Relaxed structures from a DFT study of B at the coincidence interface of Ru(0001) with β-Si3N4(0001)

They can include metastable forms and reference structures, such as a clean host or a free molecule. Learned potentials proposed many of the starting structures, and made any amorphous part.

A slab (BN96Ru150Si72), relaxed in r2SCAN with the first 67 atoms held:
319
Lattice="13.5215 0 0 -6.7608 11.71 0 0 0 35.77" pbc="T T F"
N 11.282 1.07 15.294
N 2.063 1.39 15.295
N 6.953 1.432 15.294
N 4.525 4.998 15.295
N 0.169 5.326 15.295
N 8.827 5.316 15.28
N -2.257 8.893 15.28
N 2.044 9.211 15.294
N 6.948 9.215 15.28
Si 5.221 1.648 15.429
Si -1.186 2.462 15.429
Si 9.543 3.704 15.356
Si -1.563 5.524 15.421
Si 5.563 6.399 15.421
Si 2.723 7.604 15.429
Si 5.194 9.401 15.356
Si -1.219 10.318 15.356
Si -4.003 11.5 15.421
N 4.496 0.027 15.486
N -2.228 3.9 15.486
N 4.488 7.787 15.486
N 9.013 0.001 16.692
Si 10.805 0.17 16.692
Si 7.971 1.469 16.692
N 8.974 2.833 16.679
N 2.252 3.904 16.69
Si 8.375 6.158 16.708
N -4.508 7.808 16.66
Si -2.761 8.08 16.708
Si 7.904 9.185 16.708
Si 1.502 10.075 16.692
N -0.181 10.261 16.679
N 4.724 10.329 16.679
Si 1.597 2.174 16.758
N -0.166 2.264 16.848
N 4.882 2.631 16.848
Si 4.079 4.202 16.758
Si 1.082 5.337 16.758
N 2.041 6.818 16.848
N -2.109 6.414 16.856
N 6.606 6.427 16.856
N -4.501 10.583 16.856
Ru -3.128 5.488 18.645
Ru 6.313 7.772 18.645
Ru -3.189 10.163 18.645
Ru 2.24 0.791 18.666
Ru -0.457 0.888 18.69
Ru 6.22 3.066 18.69
Ru 9.002 3.11 18.708
Ru 4.955 5.45 18.666
Ru 7.588 5.405 18.734
Ru -0.438 5.472 18.666
Ru -1.716 7.775 18.734
Ru 0.995 7.76 18.69
Ru -0.434 10.147 18.708
Ru -5.877 10.243 18.734
Ru 4.95 10.166 18.708
Ru 4.944 0.763 18.763
Ru 3.578 3.05 18.85
Ru -1.814 3.144 18.763
Ru 0.849 3.183 18.85
Ru 2.329 5.48 18.85
Ru -4.508 7.808 18.815
Ru 3.627 7.806 18.763
Ru 7.614 0.785 18.866
Ru 10.392 0.82 18.866
Ru 2.272 10.108 18.866
Si 5.564 9.238 6.263
N 4.579 7.754 6.366
N 11.271 3.724 6.545
N -2.267 11.687 6.498
N 2.053 1.401 6.722
N 6.931 1.45 6.707
Si -1.159 2.225 6.664
N 4.512 4.932 6.715
N 0.206 5.231 6.698
N 8.826 5.253 6.711
N -2.265 8.836 6.674
N 7.111 9.138 6.652
N 2.154 9.266 6.725
N 11.435 0.723 6.813
Si 2.798 0.002 6.948
Si 5.35 6.28 6.929
Si 2.91 7.862 6.925
Si -1.454 10.193 6.92
B 4.99 11.011 6.883
Si 5.347 1.437 6.958
Si 9.606 3.874 6.961
Si -1.377 5.192 6.955
Si 1.226 5.314 8.031
Si 8.322 6.147 8.047
Si -2.722 7.934 8.023
Si 8.03 9.148 8.037
N 8.913 0.036 8.125
Si 7.893 1.455 8.079
Si 1.535 2.274 8.072
N 2.252 3.888 8.089
Si 3.996 4.078 8.069
N -2.04 6.286 8.115
N 6.546 6.399 8.142
N 2.317 6.758 8.109
N -4.46 7.739 8.082
Si 1.533 10.091 8.051
N -0.242 10.301 8.12
N -0.239 2.412 8.16
N 4.666 2.42 8.175
N 9.095 2.778 8.171
N 4.689 10.493 8.228
N -4.454 10.615 8.159
Si 10.584 0.332 8.313
N 4.503 7.838 9.478
N -2.207 8.775 9.543
N 7.01 9.264 9.518
Si 5.256 9.465 9.528
N 1.997 1.414 9.588
N 6.969 1.496 9.598
Si 5.213 1.611 9.643
Si -1.203 2.501 9.611
Si 9.514 3.72 9.627
N -2.241 3.929 9.559
N 4.532 4.914 9.577
N 8.737 5.298 9.572
N 0.26 5.385 9.562
Si -1.497 5.536 9.611
Si 5.542 6.369 9.598
Si 2.732 7.641 9.592
N 1.981 9.243 9.565
Si -1.221 10.234 9.596
Si -4.032 11.522 9.621
N -2.257 11.688 9.553
N 11.2 1.146 9.685
N 9.009 0.001 11.032
Si 7.965 1.435 11.021
Si 1.54 2.289 11.017
N 9.007 2.865 11.044
N 2.255 3.905 11.023
Si 4.007 4.094 11.016
Si 1.224 5.335 11.003
Si 8.289 6.189 10.993
N -2.017 6.378 11.039
N 6.525 6.381 11.034
N 2.259 6.776 11.028
N 9.008 7.8 10.991
Si -2.757 7.983 10.988
Si 7.968 9.227 10.98
Si 1.53 10.096 11.008
N -0.231 10.271 11.019
N 4.756 10.295 11.001
N -4.516 10.662 11.047
Si 10.765 0.195 11.069
N -0.222 2.477 11.051
N 4.716 2.471 11.063
N 8.766 5.327 12.441
N -2.244 8.837 12.431
N 2.006 9.225 12.447
N 6.985 9.254 12.428
Si 5.225 9.423 12.446
N 4.498 0 12.495
N 11.297 1.033 12.486
N 2.007 1.418 12.462
N 6.976 1.455 12.46
Si 5.214 1.617 12.508
Si -1.206 2.482 12.503
Si 9.511 3.722 12.475
N -2.252 3.909 12.498
N 4.526 4.938 12.459
N 0.228 5.362 12.45
Si -1.532 5.523 12.491
Si 5.545 6.381 12.489
Si 2.748 7.62 12.489
N 4.505 7.808 12.474
Si -1.222 10.281 12.462
Si -4.019 11.521 12.496
Si 10.777 0.174 13.899
Si 7.976 1.436 13.887
Si 1.539 2.288 13.896
N -0.216 2.47 13.946
N 4.732 2.485 13.947
N 9.018 2.867 13.898
N 2.253 3.906 13.921
Si 4.01 4.096 13.895
Si 1.209 5.334 13.892
Si 8.294 6.197 13.873
N -2.029 6.382 13.936
N 6.536 6.38 13.935
N 2.243 6.767 13.936
N -4.509 7.808 13.891
Si -2.754 7.994 13.869
Si 7.972 9.234 13.867
Si 1.526 10.091 13.882
N -0.235 10.28 13.889
N 4.733 10.267 13.887
N -4.514 10.665 13.94
N 2.253 11.708 13.919
Ru 0.914 1.538 20.808
Ru 3.59 1.502 20.829
Ru 6.286 1.565 20.815
Ru 11.734 1.575 20.816
Ru -0.495 3.942 20.829
Ru 4.968 3.925 20.808
Ru 7.649 3.887 20.795
Ru 10.34 3.919 20.768
Ru 0.873 6.241 20.807
Ru 9.008 6.202 20.791
Ru 3.661 6.26 20.828
Ru -3.118 8.603 20.791
Ru -0.434 8.583 20.795
Ru 2.259 8.562 20.817
Ru 4.985 8.6 20.769
Ru 7.627 8.61 20.791
Ru -1.807 10.896 20.767
Ru 6.304 10.945 20.794
Ru 8.99 1.58 20.888
Ru 2.252 3.901 20.854
Ru -1.828 6.234 20.871
Ru 6.312 6.27 20.871
Ru -4.489 10.912 20.87
Ru 0.894 10.898 20.888
Ru 3.634 10.936 20.889
Ru 2.248 0.773 22.945
Ru 0.883 3.117 22.949
Ru 3.617 3.11 22.948
Ru -0.456 5.471 22.944
Ru 2.256 5.482 22.948
Ru 4.964 5.465 22.944
Ru 7.664 5.461 22.939
Ru 10.348 5.459 22.947
Ru -1.802 7.811 22.94
Ru 6.311 7.824 22.947
Ru -3.144 10.14 22.947
Ru 7.656 10.149 22.94
Ru 4.962 0.764 22.965
Ru 7.645 0.776 22.958
Ru 10.369 0.796 22.958
Ru 13.065 0.784 22.954
Ru 6.306 3.117 22.953
Ru 9.012 3.144 22.954
Ru 11.701 3.128 22.964
Ru 0.906 7.808 22.953
Ru 3.616 7.818 22.965
Ru 9.013 7.806 22.959
Ru -0.471 10.137 22.954
Ru 2.265 10.14 22.957
Ru 4.976 10.14 22.955
Ru 0.903 1.561 25.111
Ru 3.601 1.559 25.109
Ru 6.306 1.562 25.115
Ru 9.011 1.56 25.114
Ru 11.722 1.56 25.116
Ru -0.451 3.903 25.109
Ru 2.252 3.901 25.088
Ru 4.954 3.903 25.111
Ru 7.659 3.904 25.107
Ru 10.361 3.905 25.112
Ru -1.807 6.243 25.115
Ru 0.899 6.239 25.111
Ru 3.606 6.24 25.11
Ru 6.31 6.246 25.114
Ru 9.01 6.242 25.103
Ru -3.155 8.584 25.102
Ru -0.453 8.583 25.107
Ru 2.251 8.579 25.114
Ru 4.961 8.587 25.113
Ru 7.661 8.587 25.102
Ru -4.507 10.923 25.116
Ru -1.806 10.922 25.113
Ru 0.901 10.925 25.115
Ru 3.605 10.927 25.115
Ru 6.312 10.928 25.109
Ru -0.449 0.777 27.248
Ru 2.252 0.777 27.237
Ru 4.955 0.775 27.25
Ru 7.661 0.777 27.24
Ru 10.365 0.777 27.241
Ru 0.9 3.119 27.241
Ru 3.604 3.118 27.241
Ru 6.307 3.12 27.248
Ru 9.011 3.121 27.241
Ru -0.453 5.46 27.237
Ru 2.253 5.461 27.24
Ru 4.956 5.461 27.236
Ru 7.662 5.462 27.239
Ru 10.362 5.463 27.242
Ru -1.807 7.803 27.24
Ru 0.898 7.801 27.249
Ru 6.311 7.804 27.242
Ru -3.157 10.142 27.242
Ru -0.452 10.142 27.241
Ru 2.252 10.144 27.242
Ru 4.958 10.146 27.241
Ru 7.661 10.142 27.24
Ru 11.717 3.12 27.251
Ru 3.606 7.802 27.251
Ru 9.013 7.803 27.253
Ru 0.899 1.561 29.289
Ru 3.605 1.556 29.288
Ru 6.309 1.559 29.288
Ru 9.012 1.557 29.288
Ru 11.718 1.556 29.288
Ru -0.453 3.898 29.288
Ru 2.253 3.899 29.281
Ru 4.953 3.897 29.288
Ru 7.662 3.9 29.287
Ru 10.363 3.901 29.288
Ru -1.803 6.241 29.293
Ru 0.903 6.24 29.288
Ru 3.604 6.242 29.288
Ru 6.307 6.24 29.293
Ru 9.012 6.241 29.29
Ru -3.156 8.583 29.29
Ru -0.454 8.584 29.288
Ru 2.25 8.58 29.288
Ru 4.96 8.584 29.288
Ru 7.66 8.583 29.29
Ru -4.509 10.927 29.294
Ru -1.806 10.922 29.288
Ru 0.901 10.925 29.288
Ru 3.603 10.926 29.289
Ru 6.31 10.923 29.287

A slab (BN96Ru149Si72), relaxed in r2SCAN with the first 67 atoms held:
318
Lattice="13.5215 0 0 -6.7608 11.71 0 0 0 35.77" pbc="T T F"
N 11.282 1.07 15.294
N 2.063 1.39 15.295
N 6.953 1.432 15.294
N 4.525 4.998 15.295
N 0.169 5.326 15.295
N 8.827 5.316 15.28
N -2.257 8.893 15.28
N 2.044 9.211 15.294
N 6.948 9.215 15.28
Si 5.221 1.648 15.429
Si -1.186 2.462 15.429
Si 9.543 3.704 15.356
Si -1.563 5.524 15.421
Si 5.563 6.399 15.421
Si 2.723 7.604 15.429
Si 5.194 9.401 15.356
Si -1.219 10.318 15.356
Si -4.003 11.5 15.421
N 4.496 0.027 15.486
N -2.228 3.9 15.486
N 4.488 7.787 15.486
N 9.013 0.001 16.692
Si 10.805 0.17 16.692
Si 7.971 1.469 16.692
N 8.974 2.833 16.679
N 2.252 3.904 16.69
Si 8.375 6.158 16.708
N -4.508 7.808 16.66
Si -2.761 8.08 16.708
Si 7.904 9.185 16.708
Si 1.502 10.075 16.692
N -0.181 10.261 16.679
N 4.724 10.329 16.679
Si 1.597 2.174 16.758
N -0.166 2.264 16.848
N 4.882 2.631 16.848
Si 4.079 4.202 16.758
Si 1.082 5.337 16.758
N 2.041 6.818 16.848
N -2.109 6.414 16.856
N 6.606 6.427 16.856
N -4.501 10.583 16.856
Ru -3.128 5.488 18.645
Ru 6.313 7.772 18.645
Ru -3.189 10.163 18.645
Ru 2.24 0.791 18.666
Ru -0.457 0.888 18.69
Ru 6.22 3.066 18.69
Ru 9.002 3.11 18.708
Ru 4.955 5.45 18.666
Ru 7.588 5.405 18.734
Ru -0.438 5.472 18.666
Ru -1.716 7.775 18.734
Ru 0.995 7.76 18.69
Ru -0.434 10.147 18.708
Ru -5.877 10.243 18.734
Ru 4.95 10.166 18.708
Ru 4.944 0.763 18.763
Ru 3.578 3.05 18.85
Ru -1.814 3.144 18.763
Ru 0.849 3.183 18.85
Ru 2.329 5.48 18.85
Ru -4.508 7.808 18.815
Ru 3.627 7.806 18.763
Ru 7.614 0.785 18.866
Ru 10.392 0.82 18.866
Ru 2.272 10.108 18.866
N 4.504 0.002 6.5
N -2.253 3.906 6.5
N 4.506 7.806 6.5
N 11.256 1.064 6.699
N 2.05 1.436 6.706
N 6.972 1.413 6.699
N 4.492 4.963 6.706
N 0.216 5.314 6.706
N 8.81 5.338 6.694
N -2.268 8.867 6.694
N 2.051 9.238 6.699
N 6.976 9.219 6.694
Si 2.809 0.046 6.945
Si 5.39 1.45 6.945
Si 12.079 2.415 6.945
Si 9.57 3.949 6.933
Si -1.367 5.352 6.944
Si 5.316 6.315 6.944
Si 2.81 7.849 6.945
Si 5.393 9.256 6.933
Si -1.444 10.22 6.933
Si 10.762 0.187 8.049
Si 7.978 1.423 8.049
Si 8.298 6.202 8.045
Si -2.76 7.992 8.045
Si 7.98 9.23 8.045
Si 1.539 10.103 8.049
N 9.013 0.001 8.077
Si 1.538 2.298 8.057
N 9.059 2.851 8.14
N 2.252 3.905 8.086
Si 4.001 4.089 8.057
Si 1.219 5.326 8.057
N -4.508 7.808 8.07
N 4.697 10.246 8.139
N -0.239 10.326 8.14
N 4.696 2.439 8.154
N -0.238 2.521 8.154
N -2.063 6.343 8.151
N 6.522 6.423 8.151
N 2.3 6.753 8.154
N -4.462 10.658 8.151
N 4.505 0.001 9.553
N 11.294 1.003 9.568
N 1.979 1.429 9.576
N 7.005 1.475 9.568
Si 5.248 1.623 9.623
Si -1.221 2.451 9.623
Si 9.491 3.737 9.606
N -2.255 3.905 9.553
N 4.533 4.905 9.576
N 8.739 5.333 9.562
N 0.246 5.38 9.576
Si -1.512 5.526 9.621
Si 5.539 6.354 9.621
Si 2.731 7.639 9.623
N 4.507 7.807 9.553
N -2.228 8.808 9.562
N 1.98 9.235 9.568
N 7.007 9.283 9.562
Si 5.249 9.43 9.606
Si -1.222 10.257 9.606
Si -4.031 11.544 9.621
N 9.013 0.001 11.018
Si 10.769 0.186 11.005
Si 7.976 1.429 11.005
Si 1.534 2.293 11.013
N -0.229 2.47 11.049
N 4.736 2.473 11.049
N 9.011 2.868 11.027
N 2.252 3.905 11.024
Si 4.007 4.088 11.013
Si 1.216 5.333 11.013
Si 8.294 6.198 10.998
N -2.024 6.376 11.046
N 6.531 6.372 11.046
N 2.251 6.771 11.049
N -4.508 7.808 11.004
Si -2.754 7.99 10.998
Si 7.979 9.236 10.998
Si 1.534 10.099 11.005
N -0.229 10.276 11.027
N 4.736 10.279 11.026
N -4.511 10.676 11.046
N 11.289 1.031 12.45
N 6.984 1.457 12.45
N 8.771 5.327 12.44
N -2.239 8.839 12.44
N 2.007 9.226 12.45
N 6.986 9.258 12.44
N 4.503 0.003 12.497
N 2.009 1.422 12.458
Si 5.223 1.619 12.5
Si -1.212 2.475 12.5
Si 9.512 3.72 12.467
N -2.252 3.906 12.497
N 4.524 4.935 12.458
N 0.224 5.357 12.458
Si -1.535 5.52 12.496
Si 5.546 6.377 12.496
Si 2.747 7.62 12.5
N 4.506 7.804 12.497
Si 5.224 9.419 12.467
Si -1.218 10.284 12.467
Si -4.014 11.527 12.496
N 9.013 0.001 13.916
Si 10.776 0.182 13.882
Si 7.975 1.437 13.882
Si 1.538 2.287 13.895
N -0.219 2.464 13.943
N 4.736 2.485 13.943
N 9.019 2.868 13.894
N 2.252 3.905 13.923
Si 4.011 4.094 13.895
Si 1.209 5.333 13.895
Si 8.296 6.196 13.872
N -2.031 6.381 13.939
N 6.539 6.376 13.939
N 2.241 6.765 13.943
N -4.508 7.808 13.895
Si -2.753 7.993 13.872
Si 7.975 9.235 13.872
Si 1.528 10.094 13.882
N -0.233 10.283 13.894
N 4.732 10.273 13.893
N -4.511 10.667 13.939
Ru 0.913 1.537 20.806
Ru 3.591 1.5 20.827
Ru 6.287 1.565 20.816
Ru 11.732 1.575 20.817
Ru -0.497 3.941 20.828
Ru 4.97 3.925 20.806
Ru 7.648 3.887 20.794
Ru 10.34 3.919 20.768
Ru 0.872 6.244 20.805
Ru 9.008 6.203 20.79
Ru 3.661 6.263 20.827
Ru -3.118 8.603 20.79
Ru -0.433 8.584 20.794
Ru 2.259 8.564 20.818
Ru 4.984 8.6 20.769
Ru 7.627 8.61 20.79
Ru -1.806 10.897 20.767
Ru 6.303 10.946 20.793
Ru 8.991 1.58 20.89
Ru 2.252 3.903 20.856
Ru -1.829 6.236 20.875
Ru 6.313 6.272 20.875
Ru -4.489 10.911 20.873
Ru 0.894 10.899 20.889
Ru 3.633 10.937 20.891
Ru 2.248 0.774 22.945
Ru 0.885 3.118 22.944
Ru 3.616 3.111 22.944
Ru -0.457 5.473 22.944
Ru 2.256 5.483 22.943
Ru 4.965 5.466 22.944
Ru 7.665 5.461 22.942
Ru 10.347 5.46 22.949
Ru -1.802 7.814 22.943
Ru 6.311 7.827 22.95
Ru -3.142 10.14 22.949
Ru 7.654 10.149 22.942
Ru 4.963 0.764 22.964
Ru 7.645 0.777 22.962
Ru 10.369 0.797 22.962
Ru 13.064 0.784 22.954
Ru 6.309 3.118 22.953
Ru 9.012 3.146 22.956
Ru 11.698 3.128 22.964
Ru -4.509 7.807 22.962
Ru 0.906 7.812 22.954
Ru 3.617 7.822 22.965
Ru -0.471 10.138 22.956
Ru 2.265 10.14 22.962
Ru 4.976 10.141 22.956
Ru 0.904 1.556 25.099
Ru 3.6 1.552 25.096
Ru 6.302 1.565 25.121
Ru 9.011 1.564 25.119
Ru 11.725 1.563 25.122
Ru -0.456 3.908 25.097
Ru 2.252 3.903 25.089
Ru 4.96 3.908 25.097
Ru 7.658 3.901 25.11
Ru 10.362 3.904 25.115
Ru -1.805 6.243 25.116
Ru 0.89 6.244 25.096
Ru 3.614 6.245 25.095
Ru 6.308 6.245 25.116
Ru 9.01 6.245 25.105
Ru -3.156 8.583 25.103
Ru -0.45 8.584 25.109
Ru 2.251 8.576 25.122
Ru 4.958 8.588 25.114
Ru 7.663 8.587 25.104
Ru -4.508 10.926 25.117
Ru -1.804 10.924 25.114
Ru 0.898 10.924 25.121
Ru 3.608 10.926 25.121
Ru 6.31 10.93 25.111
Ru 2.253 0.772 27.229
Ru 7.665 0.775 27.242
Ru 10.36 0.775 27.242
Ru 0.912 3.127 27.216
Ru 3.594 3.126 27.212
Ru -0.458 5.464 27.229
Ru 2.252 5.454 27.207
Ru 4.961 5.466 27.229
Ru 7.659 5.462 27.241
Ru 10.365 5.463 27.244
Ru -1.805 7.803 27.242
Ru 6.309 7.804 27.244
Ru -3.157 10.146 27.243
Ru 7.661 10.146 27.241
Ru 2.252 10.151 27.243
Ru -0.445 0.785 27.257
Ru 4.95 0.783 27.258
Ru -1.798 3.122 27.259
Ru 6.3 3.122 27.256
Ru 9.011 3.131 27.253
Ru 0.9 7.795 27.258
Ru 3.604 7.797 27.26
Ru 9.013 7.804 27.262
Ru -0.461 10.139 27.252
Ru 4.966 10.143 27.252
B 2.263 3.909 28.799
Ru 6.325 1.547 29.291
Ru 11.701 1.545 29.291
Ru 0.903 1.581 29.28
Ru 3.601 1.578 29.279
Ru 9.012 1.573 29.294
Ru -0.443 3.893 29.28
Ru 4.939 3.891 29.278
Ru 7.598 3.901 29.294
Ru 10.426 3.902 29.294
Ru -1.813 6.249 29.304
Ru 0.92 6.227 29.277
Ru 3.584 6.226 29.278
Ru 6.317 6.248 29.303
Ru 9.012 6.244 29.29
Ru -0.424 8.531 29.293
Ru 4.929 8.533 29.294
Ru -3.159 8.585 29.29
Ru 2.251 8.604 29.292
Ru 7.663 8.584 29.29
Ru -4.51 10.912 29.303
Ru 0.891 10.918 29.292
Ru 3.612 10.918 29.293
Ru -1.835 10.979 29.294
Ru 6.339 10.98 29.293

A slab (N96Ru149Si72), relaxed in r2SCAN with the first 67 atoms held:
317
Lattice="13.5215 0 0 -6.7608 11.71 0 0 0 35.77" pbc="T T F"
N 11.282 1.07 15.294
N 2.063 1.39 15.295
N 6.952 1.431 15.294
N 4.525 4.998 15.295
N 0.169 5.326 15.295
N 8.827 5.316 15.28
N -2.257 8.893 15.28
N 2.044 9.211 15.294
N 6.948 9.215 15.28
Si 5.221 1.648 15.429
Si -1.186 2.462 15.429
Si 9.543 3.704 15.356
Si -1.563 5.524 15.421
Si 5.563 6.399 15.421
Si 2.723 7.604 15.429
Si 5.194 9.401 15.356
Si -1.219 10.318 15.356
Si -4.003 11.5 15.421
N 4.496 0.027 15.486
N -2.228 3.9 15.486
N 4.488 7.787 15.486
N 9.013 0.001 16.692
Si 10.805 0.17 16.692
Si 7.971 1.469 16.692
N 8.974 2.833 16.679
N 2.252 3.904 16.69
Si 8.375 6.158 16.708
N -4.508 7.808 16.66
Si -2.761 8.08 16.708
Si 7.904 9.185 16.708
Si 1.502 10.075 16.692
N -0.181 10.261 16.679
N 4.724 10.329 16.679
Si 1.597 2.174 16.758
N -0.166 2.264 16.848
N 4.882 2.631 16.848
Si 4.079 4.202 16.758
Si 1.082 5.337 16.758
N 2.041 6.818 16.848
N -2.109 6.414 16.856
N 6.606 6.427 16.856
N -4.501 10.583 16.856
Ru -3.128 5.487 18.645
Ru 6.314 7.772 18.645
Ru -3.189 10.163 18.645
Ru 2.24 0.79 18.666
Ru -0.457 0.888 18.689
Ru 6.22 3.066 18.689
Ru 9.002 3.11 18.708
Ru 7.588 5.405 18.734
Ru -0.438 5.472 18.666
Ru 4.955 5.45 18.666
Ru -1.715 7.775 18.734
Ru 0.995 7.76 18.689
Ru -0.434 10.147 18.708
Ru -5.877 10.243 18.734
Ru 4.95 10.166 18.708
Ru 4.944 0.763 18.763
Ru -1.814 3.144 18.763
Ru -4.508 7.808 18.815
Ru 3.627 7.806 18.763
Ru 7.614 0.785 18.866
Ru 10.392 0.82 18.866
Ru 3.578 3.05 18.85
Ru 0.849 3.183 18.85
Ru 2.329 5.48 18.85
Ru 2.272 10.108 18.866
N 4.504 0.002 6.5
N -2.253 3.906 6.5
N 4.506 7.806 6.5
N 11.256 1.064 6.699
N 2.05 1.436 6.706
N 6.972 1.412 6.699
N 4.492 4.963 6.706
N 0.216 5.314 6.705
N 8.81 5.338 6.694
N -2.268 8.867 6.694
N 2.052 9.238 6.699
N 6.976 9.219 6.694
Si 2.809 0.046 6.944
Si 5.39 1.449 6.945
Si 12.079 2.415 6.945
Si 9.57 3.948 6.933
Si -1.367 5.352 6.944
Si 5.316 6.315 6.944
Si 2.81 7.849 6.945
Si 5.393 9.255 6.933
Si -1.444 10.219 6.933
Si 10.762 0.187 8.049
Si 7.978 1.423 8.049
Si 8.298 6.202 8.045
Si -2.76 7.992 8.045
Si 7.98 9.23 8.045
Si 1.539 10.103 8.049
N 9.013 0.001 8.077
Si 1.538 2.298 8.057
N 9.059 2.851 8.139
N 2.252 3.904 8.086
Si 4.001 4.089 8.057
Si 1.219 5.326 8.057
N -4.508 7.808 8.07
N 4.698 10.246 8.139
N -0.238 10.326 8.139
N 4.696 2.439 8.154
N -0.238 2.521 8.154
N -2.063 6.343 8.15
N 6.522 6.423 8.15
N 2.3 6.753 8.154
N -4.462 10.658 8.15
N 4.505 0.001 9.553
N 11.294 1.003 9.568
N 1.979 1.429 9.575
N 7.005 1.475 9.568
Si 5.248 1.623 9.623
Si -1.221 2.451 9.623
Si 9.491 3.737 9.606
N -2.255 3.905 9.553
N 4.533 4.905 9.575
N 8.739 5.332 9.562
N 0.246 5.379 9.575
Si -1.512 5.526 9.62
Si 5.539 6.354 9.62
Si 2.731 7.639 9.623
N 4.507 7.807 9.553
N -2.228 8.808 9.562
N 1.98 9.235 9.568
N 7.007 9.283 9.562
Si 5.249 9.43 9.606
Si -1.221 10.257 9.606
Si -4.031 11.543 9.62
N 9.013 0.001 11.018
Si 10.769 0.186 11.005
Si 7.976 1.429 11.005
Si 1.534 2.293 11.013
N -0.229 2.47 11.049
N 4.736 2.473 11.049
N 9.011 2.868 11.026
N 2.252 3.904 11.024
Si 4.007 4.088 11.013
Si 1.216 5.332 11.013
Si 8.294 6.198 10.998
N -2.024 6.376 11.046
N 6.531 6.372 11.046
N 2.25 6.771 11.049
N -4.508 7.808 11.004
Si -2.754 7.99 10.998
Si 7.979 9.236 10.998
Si 1.535 10.098 11.005
N -0.229 10.276 11.026
N 4.736 10.279 11.026
N -4.511 10.675 11.046
N 11.289 1.031 12.45
N 6.983 1.456 12.45
N 8.771 5.327 12.44
N -2.239 8.838 12.44
N 2.007 9.226 12.45
N 6.986 9.258 12.44
N 4.503 0.003 12.497
N 2.009 1.422 12.458
Si 5.223 1.619 12.5
Si -1.212 2.475 12.5
Si 9.512 3.72 12.467
N -2.252 3.906 12.497
N 4.524 4.935 12.458
N 0.224 5.356 12.458
Si -1.535 5.52 12.496
Si 5.545 6.377 12.496
Si 2.747 7.62 12.5
N 4.506 7.804 12.497
Si 5.224 9.419 12.467
Si -1.218 10.284 12.467
Si -4.014 11.526 12.496
N 9.013 0.001 13.916
Si 10.776 0.182 13.882
Si 7.975 1.437 13.882
Si 1.538 2.287 13.895
N -0.219 2.464 13.943
N 4.736 2.484 13.943
N 9.019 2.868 13.893
N 2.252 3.905 13.922
Si 4.011 4.094 13.895
Si 1.209 5.332 13.895
Si 8.296 6.196 13.872
N -2.031 6.381 13.939
N 6.539 6.376 13.939
N 2.241 6.765 13.943
N -4.508 7.808 13.895
Si -2.754 7.993 13.872
Si 7.975 9.235 13.872
Si 1.528 10.094 13.882
N -0.233 10.283 13.893
N 4.732 10.273 13.893
N -4.511 10.667 13.939
Ru 0.916 1.538 20.806
Ru 3.589 1.502 20.828
Ru 6.285 1.566 20.815
Ru 11.734 1.576 20.817
Ru -0.495 3.943 20.828
Ru 4.968 3.926 20.806
Ru 7.648 3.887 20.794
Ru 10.341 3.92 20.768
Ru 0.872 6.241 20.805
Ru 9.009 6.203 20.79
Ru 3.662 6.261 20.828
Ru -3.118 8.603 20.789
Ru -0.433 8.583 20.794
Ru 2.26 8.562 20.817
Ru 4.985 8.599 20.768
Ru 7.627 8.61 20.79
Ru -1.807 10.897 20.767
Ru 6.304 10.947 20.792
Ru 8.991 1.581 20.887
Ru 2.252 3.902 20.86
Ru -1.827 6.234 20.875
Ru 6.31 6.27 20.875
Ru -4.489 10.914 20.874
Ru 0.894 10.898 20.886
Ru 3.634 10.936 20.888
Ru 0.883 3.119 22.948
Ru 3.618 3.112 22.948
Ru 2.256 5.482 22.947
Ru 7.664 5.462 22.939
Ru 10.349 5.46 22.947
Ru -1.801 7.812 22.941
Ru 6.311 7.825 22.948
Ru -3.144 10.14 22.947
Ru 7.657 10.15 22.94
Ru 2.248 0.773 22.959
Ru 4.961 0.764 22.964
Ru 7.645 0.777 22.956
Ru 10.369 0.797 22.956
Ru 13.066 0.784 22.953
Ru 6.307 3.119 22.952
Ru 9.012 3.146 22.952
Ru 11.701 3.13 22.963
Ru -0.458 5.473 22.957
Ru 4.965 5.467 22.957
Ru -4.509 7.807 22.959
Ru 0.906 7.81 22.953
Ru 3.617 7.82 22.965
Ru -0.471 10.138 22.953
Ru 2.265 10.14 22.956
Ru 4.976 10.141 22.953
Ru 0.901 1.569 25.108
Ru 3.604 1.567 25.106
Ru 6.306 1.563 25.115
Ru 9.012 1.564 25.109
Ru 11.722 1.561 25.116
Ru -0.445 3.899 25.108
Ru 2.252 3.901 25.098
Ru 4.949 3.899 25.109
Ru 7.658 3.904 25.105
Ru 10.362 3.905 25.11
Ru -1.806 6.244 25.119
Ru 0.904 6.239 25.108
Ru 3.6 6.239 25.107
Ru 6.309 6.246 25.118
Ru 9.011 6.245 25.101
Ru -3.156 8.583 25.101
Ru -0.452 8.582 25.103
Ru 2.251 8.579 25.115
Ru 4.961 8.587 25.109
Ru 7.663 8.587 25.101
Ru -4.507 10.925 25.12
Ru -1.806 10.923 25.109
Ru 0.899 10.924 25.111
Ru 3.608 10.927 25.111
Ru 6.312 10.929 25.106
Ru 2.253 0.786 27.233
Ru 4.96 0.776 27.248
Ru 7.668 0.774 27.23
Ru 10.358 0.774 27.23
Ru 13.067 0.778 27.246
Ru 0.939 3.141 27.246
Ru 3.565 3.14 27.246
Ru 6.312 3.116 27.246
Ru 9.011 3.128 27.242
Ru 11.712 3.116 27.249
Ru 2.253 5.42 27.24
Ru -0.447 5.457 27.233
Ru 4.951 5.459 27.233
Ru 7.663 5.463 27.238
Ru 10.362 5.463 27.241
Ru -1.807 7.805 27.239
Ru 0.9 7.808 27.247
Ru 3.605 7.809 27.249
Ru 6.312 7.806 27.241
Ru -3.157 10.142 27.24
Ru -0.458 10.139 27.24
Ru 4.965 10.143 27.241
Ru 7.662 10.142 27.238
Ru 2.252 10.154 27.23
Ru 9.013 7.803 27.262
Ru 0.871 1.544 29.267
Ru 3.635 1.54 29.268
Ru 6.331 1.544 29.279
Ru 11.697 1.543 29.279
Ru 9.012 1.564 29.285
Ru -0.486 3.883 29.267
Ru 4.987 3.881 29.266
Ru 7.615 3.901 29.285
Ru 10.41 3.901 29.286
Ru 9.012 6.241 29.29
Ru -1.814 6.251 29.3
Ru 0.905 6.273 29.265
Ru 3.603 6.275 29.266
Ru 6.319 6.25 29.3
Ru -0.43 8.545 29.285
Ru 4.936 8.546 29.286
Ru -3.158 8.584 29.291
Ru 2.251 8.608 29.279
Ru 7.663 8.584 29.29
Ru -4.509 10.915 29.301
Ru 0.898 10.922 29.283
Ru 3.607 10.923 29.284
Ru -1.828 10.962 29.285
Ru 6.334 10.963 29.284
